Relaxed surfaces of CoSiY2I2 (R3m)

Miller indices refer to the conventional cell with roughly a = 4.0 Å, c = 34.0 Å. A slab's termination, or an adsorbate's site, needn't be the most stable one. Unless it was free, the lattice is the bulk crystal's, which may come from another functional.

A (0001) slab (1 Co, 2 I, 1 Si and 2 Y atoms, net moment 0.3 μB), relaxed in RPBE:
6
Lattice="4.0737 0 0 -2.0369 3.5279 0 0 0 23.1809" pbc="T T F"
I 0 0 7.6
Y 0 2.352 9.752
Co 0 0 11.59
Si 2.037 1.176 11.59
Y 0 2.352 13.429
I 0 0 15.581

A (0001) slab with H added as an adsorbate (3 Co, 1 H, 6 I, 3 Si and 6 Y atoms), relaxed in RPBE with the first 12 atoms held:
19
Lattice="0 7.0559 0 -6.1106 3.5279 0 0 0 23.1809" pbc="T T F"
I 0 0 6.35
I -2.037 3.528 6.35
I -4.074 7.056 6.35
Y -4.074 2.352 8.502
Y 0 2.352 8.502
Y -2.037 5.88 8.502
Co 0 0 10.34
Si -2.037 1.176 10.34
Co -2.037 3.528 10.34
Si -4.074 4.704 10.34
Si 0 4.704 10.34
Co -4.074 7.056 10.34
Y -3.957 2.284 12.289
Y -0.117 2.284 12.289
Y -2.037 6.015 12.289
H -2.037 1.176 12.497
I -6.038 3.486 14.413
I -2.037 3.612 14.413
I -4.146 7.014 14.413
